Relaxed structures from a DFT study of N on O's site in amorphous Ga2O3

They can include metastable forms and reference structures, such as a clean host or a free molecule. Learned potentials proposed many of the starting structures, and made any amorphous part.

A periodic cell (Ga72NO107, charge +1), relaxed in r2SCAN:
180
Lattice="12.9124 0 0 0 12.9124 0 0 0 12.9124" pbc="T T T"
Ga 10.281 6.575 0.095
O 4.002 6.936 0.07
O 4.254 3.225 0.306
O 0.623 8.46 0.566
Ga 7.708 1.972 0.666
Ga 0.416 3.541 0.809
O 0.879 1.76 0.929
O 7.394 10.221 0.949
O 11.416 3.512 1.028
Ga 8.178 11.868 0.982
O 9.227 5.131 1.077
Ga 0.946 10.419 1.131
O 6.976 0.32 1.177
O 2.74 10.898 1.194
Ga 7.416 5.086 1.355
Ga 0.259 6.644 1.508
Ga 10.789 0.387 1.554
O 0.312 12.209 1.563
O 9.272 1.495 1.733
O 6.841 3.339 1.675
O 11.287 6.474 1.688
Ga 4.136 9.797 1.682
O 9.908 11.644 1.732
Ga 3.61 12.538 1.691
O 4.52 5.171 1.762
O 1.055 4.851 1.971
Ga 4.958 3.306 2.057
Ga 4.673 7.026 2.107
O 5.593 8.731 2.112
O 4.75 1.332 2.257
Ga 10.616 4.682 2.336
O 3.146 8.255 2.302
O 6.841 6.457 2.393
O 4.959 11.459 2.442
Ga 0.7 0.884 2.665
Ga 6.285 0.153 2.886
Ga 6.852 9.874 2.898
O 2.504 0.264 3.008
O 11.707 0.985 2.991
O 0.973 10.043 3.095
O 7.651 11.646 3.17
O 0.439 7.195 3.274
Ga 9.411 10.951 3.424
Ga 8.954 1.901 3.528
O 9.499 3.635 3.509
Ga 1.784 8.416 3.48
O 8.575 9.305 3.633
O 1.137 2.545 3.749
Ga 0.75 4.365 3.719
O 4.123 3.335 3.768
O 11.888 4.884 3.8
Ga 3.741 1.446 3.936
O 7.206 1.529 3.897
O 4.625 6.54 4.001
O 9.696 6.291 4.081
Ga 11.69 6.769 4.135
Ga 6.461 6.373 4.164
O 11.018 8.513 4.432
Ga 1.414 11.287 4.405
O 5.248 0.228 4.54
Ga 3.713 5.006 4.503
O 10.85 11.297 4.513
O 0.511 12.861 4.595
O 5.917 10.063 4.654
Ga 11.501 0.235 4.762
O 7.112 4.773 4.788
Ga 8.972 4.762 4.837
Ga 9.165 7.927 4.828
O 9.715 0.866 4.876
O 1.916 5.262 4.878
O 3.111 10.692 4.928
Ga 4.78 11.456 5.044
O 7.272 7.592 5.272
O 2.207 8.063 5.276
Ga 1.136 1.694 5.425
O 2.913 1.073 5.545
Ga 11.639 9.881 5.455
Ga 6.576 1.254 5.656
O 12.193 1.786 5.724
O 0.467 10.409 5.801
O 12.415 6.521 5.96
O 4.648 4.988 6.125
Ga 6.386 8.976 6.072
Ga 1.321 6.718 6.21
O 7.735 2.707 6.311
Ga 6.227 3.962 6.273
Ga 3.038 9.363 6.298
O 9.857 4.441 6.444
O 5.24 2.309 6.455
Ga 9.299 0.479 6.645
O 9.73 7.321 6.561
O 7.539 12.9 6.646
O 1.756 2.79 6.843
O 4.669 8.646 6.854
O 4.973 11.89 6.881
O 10.866 12.449 6.93
Ga 11.113 5.691 7
Ga 3.498 1.976 7.139
O 7.517 9.964 7.141
Ga 11.63 2.504 7.25
O 11.625 9.418 7.296
Ga 8.628 3.622 7.634
O 12.239 4.198 7.607
O 7.213 4.928 7.592
O 2.065 5.691 7.628
Ga 0.55 9.996 7.65
Ga 6.636 11.529 7.65
Ga 3.896 5.308 7.744
O 1.299 8.205 7.735
O 2.467 10.46 7.7
O 9.887 1.962 7.771
Ga 1.158 4.087 7.935
Ga 10.472 8.156 7.979
O 3.134 0.573 8.351
O 3.748 3.568 8.384
Ga 3.775 11.593 8.406
Ga 11.736 12.632 8.508
O 12.499 1.468 8.585
O 4.897 6.421 8.748
O 10.836 6.38 8.73
Ga 4.993 8.621 8.741
Ga 6.738 6.185 8.832
O 6.781 8.114 8.786
O 5.23 10.481 8.969
O 0.01 11.301 8.985
O 7.767 11.581 9.13
Ga 7.906 9.626 9.154
O 9.16 3.753 9.424
O 9.615 8.891 9.358
Ga 1.873 7.988 9.454
Ga 9.839 1.846 9.736
O 1.229 3.596 9.716
O 10.547 0.073 9.894
O 8.046 1.336 9.948
Ga 9.752 5.48 9.948
O 6.224 3.932 10.035
O 3.592 8.432 10.03
Ga 2.639 0.699 10.142
Ga 4.476 3.503 10.055
Ga 12.887 2.31 10.227
O 8.038 6.188 10.159
O 3.213 11.848 10.293
O 0.612 8.976 10.437
O 1.349 6.626 10.518
O 3.944 1.868 10.728
Ga 12.838 10.609 10.743
Ga 7.535 12.556 10.691
O 11.186 2.612 10.859
Ga 7.401 2.865 10.857
O 1.023 1.009 11.048
Ga 1.814 4.919 10.966
O 3.657 4.822 11.095
O 8.193 9.868 11.076
Ga 9.844 8.962 11.275
O 11.044 10.524 11.311
O 6.152 8.182 11.515
O 6.141 11.643 11.525
O 10.413 5.253 11.615
Ga 10.446 12.223 11.579
Ga 4.309 8.175 11.736
Ga 4.306 11.513 11.709
Ga 7.369 6.83 11.784
Ga 0.167 7.672 11.765
O 11.228 7.821 11.811
O 6.468 1.749 12.05
O 8.733 12.455 12.138
O 8.723 2.89 12.222
N 0.492 4.599 12.189
Ga 6.709 9.883 12.195
O 0.757 11.321 12.178
Ga 4.69 1.659 12.432
Ga 10.443 3.572 12.364
O 8.838 7.649 12.494
O 6.506 5.429 12.62
O 4.547 9.865 12.563
O 11.431 0.389 12.716
O 0.07 5.936 12.661
O 3.853 0.065 12.806
Ga 0.428 0.186 12.778
Ga 4.554 5.122 12.784

A periodic cell (Ga72NO107, charge +1), relaxed in HSE06:
180
Lattice="12.9124 0 0 0 12.9124 0 0 0 12.9124" pbc="T T T"
Ga 10.278 6.579 0.082
O 4.011 6.946 0.063
O 4.252 3.235 0.31
O 0.618 8.468 0.572
Ga 7.708 1.983 0.684
Ga 0.4 3.554 0.805
O 0.852 1.775 0.919
O 7.4 10.22 0.947
O 11.402 3.533 1.017
Ga 8.184 11.86 0.983
O 9.215 5.152 1.077
Ga 0.955 10.424 1.132
O 7.009 0.322 1.191
O 2.746 10.898 1.202
Ga 7.408 5.103 1.348
Ga 0.242 6.65 1.51
Ga 10.777 0.397 1.553
O 0.342 12.214 1.558
O 9.278 1.511 1.746
O 6.845 3.357 1.679
O 11.278 6.478 1.67
Ga 4.141 9.799 1.683
O 9.905 11.654 1.744
Ga 3.617 12.537 1.69
O 4.522 5.18 1.754
O 1.033 4.858 1.972
Ga 4.965 3.317 2.051
Ga 4.68 7.028 2.111
O 5.595 8.738 2.117
O 4.789 1.344 2.255
Ga 10.605 4.7 2.328
O 3.158 8.258 2.314
O 6.827 6.456 2.4
O 4.957 11.465 2.443
Ga 0.709 0.892 2.654
Ga 6.295 0.156 2.887
Ga 6.854 9.874 2.903
O 2.524 0.334 2.966
O 11.715 0.971 2.981
O 0.982 10.037 3.096
O 7.649 11.637 3.173
O 0.428 7.204 3.272
Ga 9.409 10.951 3.427
Ga 8.963 1.91 3.541
O 9.5 3.646 3.512
Ga 1.784 8.409 3.476
O 8.575 9.31 3.64
Ga 0.737 4.375 3.716
O 1.101 2.557 3.758
O 4.116 3.342 3.752
O 11.88 4.904 3.792
Ga 3.761 1.456 3.922
O 7.223 1.517 3.91
O 4.625 6.529 4.001
O 9.696 6.302 4.079
Ga 11.688 6.78 4.149
Ga 6.456 6.37 4.169
O 11.016 8.519 4.448
Ga 1.395 11.261 4.422
O 5.253 0.23 4.537
Ga 3.71 5.002 4.501
O 10.84 11.301 4.525
O 0.53 12.853 4.563
Ga 11.513 0.232 4.739
O 5.907 10.07 4.651
O 7.119 4.783 4.803
Ga 8.975 4.776 4.834
Ga 9.16 7.93 4.829
O 9.734 0.877 4.882
O 1.914 5.267 4.867
O 3.104 10.701 4.937
Ga 4.775 11.463 5.04
O 7.263 7.601 5.264
O 2.192 8.072 5.28
Ga 1.146 1.69 5.415
O 2.922 1.092 5.528
Ga 11.62 9.887 5.477
Ga 6.58 1.251 5.662
O 12.212 1.729 5.75
O 0.447 10.414 5.815
O 12.415 6.514 5.968
O 4.641 4.97 6.121
Ga 6.375 8.981 6.061
Ga 1.322 6.714 6.206
O 7.728 2.705 6.322
Ga 6.229 3.958 6.275
Ga 3.036 9.367 6.298
O 9.846 4.451 6.441
O 5.242 2.306 6.454
Ga 9.306 0.47 6.642
O 9.726 7.325 6.554
O 7.545 12.9 6.648
O 1.752 2.77 6.853
O 4.665 8.654 6.852
O 4.977 11.889 6.875
Ga 11.12 5.67 7.001
O 10.842 12.42 6.959
Ga 3.501 1.969 7.135
O 7.502 9.957 7.138
Ga 11.639 2.473 7.257
O 11.627 9.402 7.305
Ga 8.628 3.623 7.628
O 12.241 4.173 7.583
O 7.206 4.919 7.598
O 2.062 5.676 7.611
Ga 6.636 11.525 7.64
Ga 3.892 5.297 7.738
O 1.312 8.209 7.748
Ga 0.549 9.988 7.657
O 2.466 10.466 7.695
O 9.892 1.952 7.769
Ga 1.157 4.075 7.931
Ga 10.47 8.142 7.973
O 3.146 0.573 8.355
O 3.742 3.564 8.387
Ga 3.774 11.597 8.399
Ga 11.722 12.615 8.521
O 12.49 1.449 8.599
O 4.897 6.412 8.728
O 10.822 6.363 8.719
Ga 4.991 8.636 8.734
Ga 6.734 6.196 8.813
O 6.771 8.118 8.793
O 5.225 10.489 8.955
O 0.001 11.286 8.989
Ga 7.907 9.62 9.145
O 7.764 11.565 9.12
O 9.608 8.873 9.349
O 9.171 3.745 9.408
Ga 1.881 7.993 9.466
Ga 9.837 1.844 9.735
O 1.201 3.606 9.716
O 10.547 0.073 9.908
Ga 9.737 5.47 9.939
O 8.052 1.318 9.973
O 6.218 3.893 10.044
O 3.606 8.422 10.028
Ga 2.648 0.695 10.146
Ga 4.469 3.501 10.059
O 8.024 6.178 10.146
Ga 12.884 2.299 10.229
O 3.233 11.855 10.296
O 1.35 6.629 10.515
O 0.634 8.979 10.458
O 3.936 1.871 10.74
Ga 12.842 10.603 10.748
Ga 7.559 12.522 10.685
O 11.184 2.607 10.861
Ga 7.385 2.833 10.876
O 1.03 1.01 11.046
Ga 1.805 4.923 10.962
O 3.645 4.812 11.099
O 8.202 9.865 11.064
Ga 9.85 8.959 11.26
O 11.048 10.521 11.3
O 6.16 8.193 11.524
O 6.155 11.631 11.519
O 10.398 5.254 11.606
Ga 10.453 12.214 11.584
Ga 4.32 8.187 11.738
Ga 4.322 11.517 11.71
Ga 7.369 6.832 11.769
Ga 0.171 7.676 11.772
O 11.233 7.823 11.805
O 6.46 1.755 12.086
O 8.742 12.427 12.139
O 8.717 2.889 12.227
N 0.502 4.63 12.206
Ga 6.728 9.883 12.192
O 0.746 11.326 12.181
Ga 4.682 1.669 12.443
Ga 10.434 3.576 12.354
O 8.843 7.647 12.466
O 6.5 5.448 12.619
O 4.545 9.872 12.562
O 11.431 0.372 12.726
O 0.093 5.947 12.663
O 3.874 0.062 12.81
Ga 0.426 0.189 12.781
Ga 4.548 5.133 12.782

A periodic cell (Ga72NO107, net moment 1 μB), relaxed in r2SCAN:
180
Lattice="12.9124 0 0 0 12.9124 0 0 0 12.9124" pbc="T T T"
Ga 10.257 6.523 0.024
O 4.211 6.885 0.112
O 4.738 3.078 0.196
Ga 0.317 3.317 0.734
O 0.358 8.791 0.849
Ga 7.903 2.051 0.874
O 11.347 3.422 0.926
O 0.924 1.62 0.986
O 7.379 10.267 1.007
Ga 8.2 11.927 1.033
O 7.03 0.469 1.143
O 9.25 5.18 1.104
Ga 0.864 10.502 1.323
Ga 7.445 5.158 1.376
O 11.497 6.261 1.377
Ga 3.81 9.463 1.418
Ga 0.435 6.489 1.453
Ga 10.953 0.258 1.605
O 2.708 10.87 1.558
O 0.17 12.2 1.647
O 4.5 5.032 1.735
O 9.959 11.593 1.711
Ga 3.752 12.432 1.738
O 9.419 1.458 1.812
O 6.981 3.403 1.789
O 1.032 4.675 1.79
Ga 4.706 6.939 2.047
Ga 5.075 3.244 2.056
O 5.371 8.825 2.127
O 2.925 7.97 2.156
O 4.834 1.354 2.313
Ga 10.688 4.647 2.264
O 6.745 6.523 2.354
O 5.214 11.607 2.548
Ga 0.783 0.846 2.735
Ga 6.358 0.24 2.918
Ga 6.593 10.127 2.853
O 2.608 0.271 2.993
O 11.768 1.032 3.04
O 7.75 11.768 3.125
O 0.418 7.106 3.214
O 0.929 10.026 3.266
Ga 9.434 10.936 3.409
O 9.568 3.687 3.508
Ga 1.721 8.373 3.468
Ga 9.097 1.931 3.59
Ga 0.795 4.344 3.624
O 8.524 9.369 3.627
O 11.936 4.882 3.716
O 1.209 2.55 3.751
O 4.22 3.326 3.799
Ga 3.794 1.458 3.946
O 7.319 1.589 3.908
O 4.599 6.536 3.935
O 9.758 6.388 4.043
Ga 6.43 6.447 4.165
Ga 11.704 6.762 4.181
O 11.088 8.528 4.437
Ga 3.751 4.983 4.482
Ga 1.467 11.283 4.509
O 10.882 11.327 4.5
O 0.602 12.883 4.593
O 5.342 0.327 4.673
O 1.95 5.303 4.716
O 5.968 10.21 4.733
Ga 11.604 0.244 4.794
O 7.213 4.89 4.765
Ga 9.074 4.858 4.826
Ga 9.143 8.044 4.785
O 9.84 0.919 4.926
O 3.186 10.761 4.984
O 7.186 7.685 5.235
Ga 4.822 11.574 5.18
O 2.211 8.106 5.265
Ga 1.24 1.799 5.473
Ga 11.668 9.918 5.454
O 2.982 1.112 5.561
Ga 6.67 1.387 5.664
O 12.317 1.79 5.805
O 0.467 10.478 5.878
O 12.452 6.451 5.971
O 4.763 5.056 6.068
Ga 6.43 9.076 6.123
Ga 1.379 6.701 6.16
O 7.859 2.826 6.251
Ga 6.34 4.059 6.256
Ga 3.09 9.391 6.295
O 9.986 4.563 6.434
O 5.351 2.41 6.539
O 9.417 7.617 6.545
O 7.658 0.127 6.663
Ga 9.444 0.534 6.672
O 1.88 2.956 6.814
O 4.706 8.714 6.899
O 10.944 12.418 6.959
Ga 3.565 2.063 7.147
O 5.031 11.806 7.069
Ga 11.407 5.502 7.155
O 7.544 10.092 7.202
O 11.639 9.398 7.276
Ga 11.871 2.415 7.413
O 2.246 5.687 7.422
Ga 8.767 3.69 7.597
O 7.302 4.98 7.607
Ga 6.782 11.725 7.617
O 10.015 2.014 7.745
Ga 4.036 5.373 7.699
Ga 0.571 9.915 7.674
O 2.45 10.442 7.683
O 12.439 4.119 7.844
O 1.23 8.123 7.756
Ga 10.414 8.182 7.887
Ga 1.446 4.133 8.231
O 3.17 0.638 8.295
O 3.788 3.699 8.437
Ga 3.681 11.602 8.512
Ga 11.767 12.53 8.586
Ga 6.876 6.367 8.712
O 10.809 6.422 8.651
O 5.035 6.474 8.698
O 12.487 1.337 8.757
O 6.749 8.258 8.82
Ga 4.87 8.573 8.813
O 0.044 11.184 9.036
Ga 7.909 9.707 9.186
O 9.628 8.93 9.325
O 7.5 11.62 9.287
O 9.245 3.813 9.364
Ga 1.686 7.58 9.442
O 4.783 10.325 9.417
O 1.557 2.91 9.602
Ga 9.865 1.765 9.669
O 8.098 1.369 9.831
O 1.216 5.843 9.758
Ga 9.76 5.503 9.906
O 10.454 12.842 9.855
Ga 2.447 0.95 10.002
O 3.428 7.994 10.025
O 8.07 6.273 10.126
Ga 4.283 3.559 10.2
O 6.067 3.914 10.274
O 3.03 12.034 10.272
Ga -0.001 2.35 10.464
O 0.705 8.809 10.556
O 3.791 1.907 10.811
Ga 7.257 2.705 10.812
Ga 0.084 10.566 10.787
O 11.071 2.493 10.875
Ga 7.319 12.665 10.856
O 0.888 0.829 11.091
O 8.288 9.874 11.098
Ga 9.915 8.966 11.221
O 3.476 4.84 11.329
O 11.154 10.479 11.333
Ga 1.622 5.157 11.389
Ga 4.193 11.323 11.488
O 6.367 1.235 11.583
O 10.436 5.192 11.573
O 6.126 8.249 11.577
Ga 10.414 12.156 11.57
Ga 4.248 8.064 11.673
O 6.041 11.437 11.651
N 0.503 3.713 11.831
Ga 7.354 6.867 11.753
O 11.233 7.763 11.785
Ga 0.085 8.061 12.128
O 8.701 12.413 12.146
O 8.549 2.872 12.249
Ga 6.845 9.864 12.224
Ga 4.708 1.428 12.343
Ga 10.323 3.485 12.28
O 0.849 11.233 12.282
O 3.958 9.713 12.441
O 8.846 7.641 12.471
O 6.589 5.449 12.632
O 1.034 6.518 12.575
O 11.433 0.302 12.714
Ga 0.442 0.105 12.773
Ga 4.675 5.027 12.781
O 3.888 12.782 12.836

A periodic cell (Ga72NO107, net moment 1 μB), relaxed in HSE06:
180
Lattice="12.9124 0 0 0 12.9124 0 0 0 12.9124" pbc="T T T"
Ga 10.252 6.529 0.021
O 4.215 6.894 0.109
O 4.752 3.081 0.191
Ga 0.293 3.321 0.736
O 0.358 8.821 0.848
Ga 7.922 2.07 0.903
O 11.331 3.446 0.915
O 0.892 1.628 0.976
O 7.38 10.271 1.004
Ga 8.2 11.925 1.035
O 7.061 0.483 1.146
O 9.239 5.202 1.113
Ga 0.875 10.514 1.323
Ga 7.436 5.173 1.37
O 11.484 6.264 1.377
Ga 3.809 9.462 1.42
Ga 0.416 6.459 1.467
Ga 10.949 0.263 1.603
O 2.719 10.877 1.559
O 0.182 12.205 1.637
O 4.505 5.035 1.724
O 9.955 11.604 1.719
Ga 3.76 12.436 1.736
O 9.434 1.476 1.831
O 6.985 3.421 1.793
O 1.014 4.66 1.803
Ga 5.08 3.252 2.048
Ga 4.707 6.941 2.046
O 5.37 8.833 2.129
O 2.936 7.976 2.168
O 4.87 1.369 2.317
Ga 10.676 4.659 2.263
O 6.731 6.522 2.358
O 5.225 11.622 2.532
Ga 0.789 0.844 2.72
Ga 6.583 10.14 2.847
Ga 6.371 0.245 2.914
O 2.625 0.328 2.949
O 11.775 1.016 3.036
O 7.75 11.763 3.12
O 0.412 7.107 3.209
O 0.949 10.02 3.266
Ga 9.434 10.936 3.408
O 9.57 3.695 3.517
Ga 1.719 8.363 3.466
Ga 9.114 1.936 3.609
Ga 0.784 4.339 3.637
O 8.531 9.376 3.632
O 11.931 4.894 3.711
O 1.178 2.546 3.758
O 4.201 3.331 3.78
Ga 3.814 1.464 3.932
O 7.342 1.578 3.916
O 4.596 6.52 3.93
O 9.762 6.397 4.055
Ga 6.423 6.448 4.167
Ga 11.704 6.768 4.19
Ga 3.74 4.978 4.481
O 11.093 8.53 4.452
Ga 1.46 11.257 4.526
O 10.873 11.328 4.514
O 0.62 12.864 4.561
O 5.355 0.324 4.666
O 1.942 5.302 4.717
O 5.962 10.226 4.727
Ga 11.617 0.233 4.775
O 7.213 4.903 4.78
Ga 9.071 4.87 4.827
Ga 9.141 8.05 4.782
O 9.863 0.927 4.939
O 3.186 10.768 4.995
O 7.176 7.696 5.218
Ga 4.82 11.585 5.193
O 2.198 8.108 5.272
O 2.999 1.09 5.54
Ga 1.256 1.764 5.456
Ga 11.652 9.919 5.475
Ga 6.68 1.38 5.665
O 12.345 1.72 5.832
O 0.451 10.48 5.888
O 12.45 6.447 5.979
O 4.751 5.038 6.066
Ga 6.424 9.085 6.105
Ga 1.373 6.706 6.18
O 7.851 2.826 6.258
Ga 6.337 4.056 6.258
Ga 3.091 9.391 6.294
O 9.976 4.573 6.433
O 5.354 2.402 6.525
O 9.393 7.662 6.546
O 7.664 0.125 6.668
Ga 9.451 0.52 6.675
O 1.908 2.928 6.78
O 4.707 8.719 6.888
O 10.917 12.384 6.991
Ga 3.579 2.034 7.132
O 5.037 11.824 7.071
Ga 11.413 5.481 7.155
O 7.521 10.087 7.208
O 11.649 9.378 7.284
Ga 11.868 2.383 7.412
O 2.226 5.662 7.428
Ga 8.764 3.692 7.591
O 7.292 4.972 7.612
Ga 6.783 11.724 7.621
O 10.016 2.004 7.742
Ga 4.022 5.361 7.694
Ga 0.574 9.913 7.678
O 2.448 10.45 7.673
O 12.45 4.09 7.802
O 1.251 8.129 7.769
Ga 10.41 8.176 7.885
Ga 1.454 4.081 8.181
O 3.174 0.632 8.295
O 3.789 3.69 8.434
Ga 3.685 11.595 8.512
O 10.798 6.41 8.633
Ga 11.756 12.517 8.6
Ga 6.863 6.363 8.706
O 5.027 6.474 8.668
O 12.471 1.324 8.768
O 6.745 8.248 8.831
Ga 4.874 8.576 8.8
O 0.036 11.171 9.042
Ga 7.905 9.699 9.183
O 9.265 3.814 9.344
O 9.623 8.918 9.324
O 7.501 11.615 9.286
O 4.791 10.323 9.385
Ga 1.697 7.606 9.466
O 1.544 2.907 9.575
Ga 9.874 1.768 9.669
O 1.212 5.892 9.794
O 8.113 1.371 9.851
Ga 9.748 5.503 9.897
O 10.459 12.85 9.873
Ga 2.452 0.945 10
O 3.449 7.999 10.028
O 8.056 6.261 10.118
Ga 4.275 3.561 10.199
O 6.059 3.89 10.29
O 3.057 12.04 10.274
Ga 0.007 2.354 10.463
O 0.714 8.816 10.584
O 3.772 1.92 10.818
Ga 7.246 2.684 10.828
Ga 0.078 10.562 10.794
O 11.078 2.509 10.871
Ga 7.32 12.652 10.856
O 0.898 0.842 11.091
O 8.29 9.865 11.089
Ga 9.919 8.965 11.215
O 3.474 4.835 11.336
O 11.15 10.48 11.329
Ga 1.626 5.178 11.396
Ga 4.193 11.338 11.513
O 6.349 1.211 11.561
O 10.411 5.2 11.569
O 6.132 8.254 11.59
O 6.04 11.422 11.641
Ga 10.408 12.151 11.575
Ga 7.356 6.871 11.742
Ga 4.261 8.079 11.677
N 0.517 3.718 11.835
O 11.235 7.772 11.797
Ga 0.086 8.062 12.149
O 8.696 12.389 12.145
Ga 6.858 9.865 12.222
Ga 4.705 1.438 12.335
O 8.544 2.87 12.259
Ga 10.312 3.494 12.268
O 0.844 11.251 12.272
O 3.955 9.719 12.445
O 8.848 7.641 12.454
O 6.586 5.465 12.63
O 1.023 6.517 12.604
O 11.426 0.294 12.717
Ga 0.432 0.111 12.765
Ga 4.678 5.035 12.777
O 3.903 12.791 12.84

A periodic cell (Ga72NO107, charge -1), relaxed in r2SCAN:
180
Lattice="12.9124 0 0 0 12.9124 0 0 0 12.9124" pbc="T T T"
Ga 10.243 6.519 0.036
O 4.223 6.905 0.115
O 4.714 3.083 0.19
Ga 0.292 3.331 0.662
O 0.327 8.836 0.849
Ga 7.931 2.053 0.851
O 0.899 1.625 0.993
O 11.296 3.363 0.98
O 7.376 10.283 0.999
Ga 8.213 11.94 1.037
O 7.037 0.476 1.143
O 9.23 5.251 1.17
Ga 0.858 10.523 1.316
Ga 7.428 5.163 1.371
O 11.508 6.232 1.363
Ga 0.444 6.425 1.439
Ga 3.808 9.481 1.42
Ga 10.979 0.24 1.608
O 2.706 10.891 1.558
O 4.494 5.037 1.729
O 9.968 11.577 1.71
O 0.149 12.208 1.65
Ga 3.754 12.452 1.737
O 9.411 1.409 1.822
O 6.98 3.4 1.766
O 1.035 4.643 1.793
Ga 5.072 3.247 2.04
Ga 4.704 6.948 2.041
O 5.37 8.84 2.125
O 2.928 7.988 2.155
O 4.836 1.358 2.313
Ga 10.677 4.622 2.258
O 6.72 6.529 2.351
O 5.215 11.618 2.546
Ga 0.774 0.864 2.734
Ga 6.593 10.137 2.846
Ga 6.364 0.25 2.913
O 2.604 0.287 2.988
O 11.759 1.023 3.061
O 7.755 11.768 3.126
O 0.41 7.097 3.191
O 0.925 10.033 3.265
Ga 1.7 8.373 3.449
Ga 9.44 10.93 3.407
O 9.564 3.67 3.518
Ga 9.111 1.909 3.588
Ga 0.783 4.327 3.616
O 8.527 9.365 3.622
O 11.927 4.874 3.717
O 1.208 2.542 3.764
O 4.217 3.331 3.788
Ga 3.791 1.466 3.943
O 7.327 1.59 3.91
O 4.585 6.541 3.93
O 9.756 6.385 4.068
Ga 6.417 6.447 4.164
Ga 11.703 6.749 4.172
O 11.092 8.517 4.441
Ga 3.739 4.984 4.474
Ga 1.463 11.279 4.514
O 10.884 11.315 4.504
O 0.607 12.88 4.603
O 5.346 0.331 4.668
O 1.939 5.303 4.701
O 5.972 10.216 4.727
Ga 11.61 0.237 4.813
Ga 9.069 4.845 4.828
O 7.207 4.89 4.757
Ga 9.14 8.042 4.788
O 9.84 0.904 4.936
O 3.187 10.762 4.977
O 7.176 7.687 5.225
Ga 4.824 11.579 5.174
O 2.193 8.111 5.255
Ga 1.244 1.798 5.485
Ga 11.67 9.907 5.46
O 2.988 1.109 5.559
Ga 6.678 1.387 5.663
O 12.319 1.791 5.815
O 0.468 10.471 5.886
O 12.448 6.444 5.972
O 4.764 5.059 6.055
Ga 6.434 9.083 6.119
Ga 1.377 6.696 6.152
O 7.862 2.831 6.251
Ga 6.34 4.061 6.251
Ga 3.09 9.388 6.282
O 9.979 4.568 6.441
O 5.356 2.413 6.528
O 9.374 7.666 6.561
O 7.661 0.133 6.673
Ga 9.453 0.526 6.684
O 1.899 2.976 6.798
O 4.707 8.712 6.882
O 10.951 12.402 6.955
Ga 3.57 2.069 7.144
O 5.033 11.812 7.058
Ga 11.42 5.476 7.16
O 7.547 10.104 7.195
O 11.649 9.374 7.277
O 2.254 5.683 7.399
Ga 11.904 2.384 7.45
Ga 8.767 3.685 7.602
O 7.3 4.989 7.596
Ga 6.777 11.729 7.622
Ga 4.039 5.376 7.689
Ga 0.58 9.895 7.682
O 2.456 10.437 7.674
O 10.025 2.008 7.751
O 12.453 4.104 7.847
O 1.24 8.108 7.767
Ga 10.414 8.171 7.892
Ga 1.46 4.136 8.248
O 3.177 0.632 8.273
O 3.813 3.705 8.432
Ga 3.682 11.607 8.506
O 10.796 6.407 8.642
Ga 11.79 12.515 8.585
Ga 6.872 6.378 8.698
O 5.032 6.488 8.683
O 12.521 1.292 8.757
O 6.75 8.269 8.803
Ga 4.868 8.581 8.801
O 0.046 11.15 9.043
Ga 7.916 9.711 9.183
O 9.633 8.926 9.331
O 7.503 11.625 9.287
O 9.209 3.811 9.372
O 4.8 10.332 9.388
Ga 1.694 7.552 9.457
O 1.583 2.858 9.557
Ga 9.876 1.715 9.664
O 1.263 5.804 9.746
O 8.098 1.363 9.828
O 10.442 12.79 9.834
Ga 9.734 5.499 9.905
Ga 2.434 0.982 9.97
O 3.433 8.011 10.023
O 8.055 6.295 10.116
Ga 4.289 3.575 10.207
O 6.082 3.914 10.274
O 3.039 12.046 10.261
Ga 0.073 2.43 10.579
O 0.708 8.788 10.566
O 3.83 1.893 10.769
O 11.077 2.442 10.836
Ga 7.304 2.735 10.82
Ga 0.093 10.549 10.801
Ga 7.326 12.685 10.856
O 0.9 0.818 11.082
O 8.292 9.881 11.093
Ga 9.917 8.957 11.23
O 3.461 4.846 11.323
O 11.161 10.464 11.348
Ga 1.541 5.084 11.417
Ga 4.184 11.353 11.498
O 6.403 1.265 11.611
O 10.34 5.198 11.588
O 6.124 8.267 11.57
O 6.037 11.457 11.637
Ga 10.422 12.145 11.566
Ga 4.245 8.08 11.672
N 0.312 3.808 11.833
Ga 7.349 6.878 11.752
O 11.235 7.749 11.794
O 8.708 12.41 12.144
O 8.605 2.882 12.248
Ga 10.438 3.473 12.24
Ga 0.089 8.052 12.153
Ga 6.845 9.884 12.213
Ga 4.72 1.443 12.32
O 0.86 11.246 12.282
O 3.962 9.732 12.441
O 8.841 7.656 12.468
O 6.577 5.462 12.627
O 1.1 6.556 12.596
O 11.435 0.293 12.709
Ga 0.45 0.125 12.763
Ga 4.646 5.038 12.771
O 3.897 12.801 12.835
